Relaxed surfaces of SnIr3Sc4 (P4/mmm)

Miller indices refer to the conventional cell with roughly a = 4.5 Å, c = 7.1 Å. A slab's termination, or an adsorbate's site, needn't be the most stable one. Unless it was free, the lattice is the bulk crystal's, which may come from another functional.

A (112) slab (9 Ir, 12 Sc and 3 Sn atoms), relaxed in RPBE with the first 8 atoms held:
24
Lattice="6.4203 0 0 0 9.6608 0 0 0 19.867" pbc="T T F"
Sc 1.605 0.75 9.849
Sc 4.815 0.75 9.849
Ir 0 3.261 9.933
Sn 3.21 3.261 9.933
Ir 0 8.091 9.933
Ir 3.21 8.091 9.933
Sc 1.605 5.771 10.018
Sc 4.815 5.771 10.018
Sn 0 5.564 7.12
Sc 1.581 3.017 7.458
Sc 4.84 3.017 7.458
Sc 1.632 8.111 7.6
Sc 4.789 8.111 7.6
Ir 0 0.755 7.706
Ir 3.21 0.763 7.728
Ir 3.21 5.518 7.833
Ir 3.21 1.003 12.034
Ir 3.21 5.758 12.139
Ir 0 5.767 12.161
Sc 1.632 8.071 12.267
Sc 4.789 8.071 12.267
Sc 1.581 3.504 12.409
Sc 4.84 3.504 12.409
Sn 0 0.957 12.747

A (112) slab (9 Ir, 12 Sc and 3 Sn atoms), relaxed in RPBE with the first 14 atoms held:
24
Lattice="6.4203 0 0 0 9.6608 0 0 0 19.867" pbc="T T F"
Sn 0 5.564 5.87
Sc 1.581 3.017 6.208
Sc 4.84 3.017 6.208
Sc 1.632 8.111 6.35
Sc 4.789 8.111 6.35
Ir 0 0.755 6.456
Ir 3.21 0.763 6.478
Ir 3.21 5.518 6.583
Sc 1.605 0.75 8.599
Sc 4.815 0.75 8.599
Ir 0 3.261 8.683
Sn 3.21 3.261 8.683
Ir 0 8.091 8.683
Ir 3.21 8.091 8.683
Sc 1.575 5.745 8.645
Sc 4.846 5.745 8.645
Ir 3.21 1.014 10.775
Ir 0 5.739 10.832
Ir 3.21 5.718 10.783
Sc 1.629 8.013 10.988
Sc 4.791 8.013 10.988
Sc 1.58 3.497 11.142
Sc 4.841 3.497 11.142
Sn 0 0.927 11.494

A (112) slab with N added as an adsorbate (9 Ir, 1 N, 12 Sc and 3 Sn atoms), relaxed in RPBE with the first 14 atoms held:
25
Lattice="6.4203 0 0 0 9.6608 0 0 0 19.867" pbc="T T F"
Sn 0 5.564 5.87
Sc 1.581 3.017 6.208
Sc 4.84 3.017 6.208
Sc 1.632 8.111 6.35
Sc 4.789 8.111 6.35
Ir 0 0.755 6.456
Ir 3.21 0.763 6.478
Ir 3.21 5.518 6.583
Sc 1.605 0.75 8.599
Sc 4.815 0.75 8.599
Ir 0 3.261 8.683
Sn 3.21 3.261 8.683
Ir 0 8.091 8.683
Ir 3.21 8.091 8.683
Sc 1.569 5.734 8.665
Sc 4.851 5.734 8.665
Ir 3.21 0.714 10.837
Ir 3.21 5.799 10.793
Ir 0 5.801 10.865
Sc 1.639 8.035 11.007
Sc 4.781 8.035 11.007
Sc 1.643 3.534 11.314
Sc 4.778 3.534 11.314
Sn 0 0.942 11.368
N 3.21 2.367 11.876

A (112) slab with N added as an adsorbate (9 Ir, 1 N, 12 Sc and 3 Sn atoms), relaxed in RPBE with the first 14 atoms held:
25
Lattice="6.4203 0 0 0 9.6608 0 0 0 19.867" pbc="T T F"
Sn 0 5.564 5.87
Sc 1.581 3.017 6.208
Sc 4.84 3.017 6.208
Sc 1.632 8.111 6.35
Sc 4.789 8.111 6.35
Ir 0 0.755 6.456
Ir 3.21 0.763 6.478
Ir 3.21 5.518 6.583
Sc 1.605 0.75 8.599
Sc 4.815 0.75 8.599
Ir 0 3.261 8.683
Sn 3.21 3.261 8.683
Ir 0 8.091 8.683
Ir 3.21 8.091 8.683
Sc 4.876 5.742 8.587
Sc 1.613 5.76 8.71
Ir 3.129 0.933 10.78
Ir 3.559 5.749 10.927
Ir 6.073 5.707 10.968
Sc 1.634 7.918 11.016
Sc 4.799 8.259 10.996
Sc 4.877 3.175 11.101
Sc 1.611 3.584 11.143
N 1.607 5.74 11.158
Sn 0.357 0.896 11.66
